Relaxed structures from a DFT study of a free-standing 1.15 nm diameter [10-10] nanowire of Ru (P63/mmc); 36 atoms per repeat

They can include metastable forms, forms that only their symmetry keeps from distorting, and reference structures, such as a clean host or a free molecule. Many lattices were held, and may come from another functional.

A wire (36 Ru atoms), relaxed in PBEsol:
36
Lattice="4.6915 0 0 0 21.9 0 0 -10.95 18.966" pbc="T F F"
Ru 0.811 3.5 5.33
Ru 3.106 4.826 5.341
Ru 0.76 6.124 5.341
Ru 3.156 7.45 5.33
Ru 3.096 2.303 5.366
Ru 0.75 8.647 5.366
Ru 1.574 2.092 7.34
Ru 3.92 8.858 7.34
Ru 3.928 3.492 7.38
Ru 1.561 4.783 7.364
Ru 3.907 6.167 7.364
Ru 1.582 7.458 7.38
Ru 3.9 0.928 7.468
Ru 1.554 10.022 7.468
Ru 0.812 0.88 9.483
Ru 3.1 2.137 9.483
Ru 0.792 3.423 9.483
Ru 3.133 4.811 9.483
Ru 0.788 6.139 9.483
Ru 3.138 7.527 9.483
Ru 0.754 8.813 9.483
Ru 3.157 10.07 9.483
Ru 3.9 0.928 11.498
Ru 1.554 10.022 11.498
Ru 1.574 2.092 11.626
Ru 3.928 3.492 11.586
Ru 1.561 4.783 11.602
Ru 3.907 6.167 11.602
Ru 1.583 7.458 11.586
Ru 3.92 8.858 11.626
Ru 3.096 2.303 13.6
Ru 0.811 3.5 13.636
Ru 3.106 4.826 13.624
Ru 0.76 6.124 13.624
Ru 3.156 7.45 13.636
Ru 0.75 8.647 13.6

A wire (36 Ru atoms), relaxed in r2SCAN:
36
Lattice="4.6915 0 0 0 21.9 0 0 -10.95 18.966" pbc="T F F"
Ru 3.096 2.284 5.334
Ru 0.813 3.486 5.302
Ru 3.105 4.815 5.315
Ru 0.759 6.135 5.315
Ru 3.159 7.464 5.302
Ru 0.75 8.666 5.334
Ru 1.576 2.064 7.318
Ru 1.558 4.776 7.348
Ru 3.904 6.174 7.348
Ru 3.922 8.886 7.318
Ru 3.926 3.477 7.364
Ru 1.58 7.473 7.364
Ru 3.897 0.892 7.465
Ru 1.551 10.058 7.465
Ru 0.813 0.846 9.483
Ru 3.101 2.112 9.483
Ru 0.797 3.402 9.483
Ru 3.133 4.803 9.483
Ru 0.787 6.147 9.483
Ru 3.143 7.548 9.483
Ru 0.756 8.838 9.483
Ru 3.159 10.104 9.483
Ru 3.897 0.892 11.501
Ru 1.551 10.058 11.501
Ru 1.576 2.064 11.647
Ru 3.926 3.477 11.602
Ru 1.558 4.776 11.618
Ru 3.904 6.174 11.618
Ru 1.58 7.473 11.602
Ru 3.922 8.886 11.647
Ru 3.096 2.284 13.632
Ru 0.75 8.666 13.632
Ru 0.813 3.486 13.664
Ru 3.105 4.815 13.651
Ru 0.759 6.135 13.651
Ru 3.159 7.464 13.664

A wire (36 Ru atoms, net moment 8.2 μB), relaxed in r2SCAN:
36
Lattice="4.6915 0 0 0 21.9 0 0 -10.95 18.966" pbc="T F F"
Ru 3.078 2.281 5.334
Ru 0.796 3.48 5.3
Ru 3.11 4.847 5.309
Ru 0.764 6.103 5.309
Ru 3.142 7.47 5.3
Ru 0.732 8.669 5.334
Ru 1.56 2.067 7.333
Ru 1.559 4.776 7.346
Ru 3.905 6.175 7.346
Ru 3.906 8.883 7.333
Ru 3.916 0.898 7.445
Ru 3.924 3.494 7.366
Ru 1.578 7.456 7.366
Ru 1.57 10.052 7.445
Ru 0.857 0.814 9.483
Ru 3.112 2.112 9.483
Ru 0.803 3.404 9.483
Ru 3.13 4.818 9.483
Ru 0.784 6.132 9.483
Ru 3.149 7.546 9.483
Ru 0.766 8.838 9.483
Ru 3.203 10.136 9.483
Ru 3.916 0.898 11.521
Ru 1.57 10.052 11.521
Ru 1.56 2.067 11.633
Ru 3.924 3.494 11.6
Ru 1.559 4.775 11.62
Ru 3.905 6.174 11.62
Ru 1.578 7.456 11.6
Ru 3.906 8.883 11.633
Ru 3.078 2.281 13.632
Ru 0.732 8.669 13.632
Ru 0.796 3.48 13.666
Ru 3.11 4.847 13.657
Ru 0.764 6.103 13.657
Ru 3.142 7.47 13.666
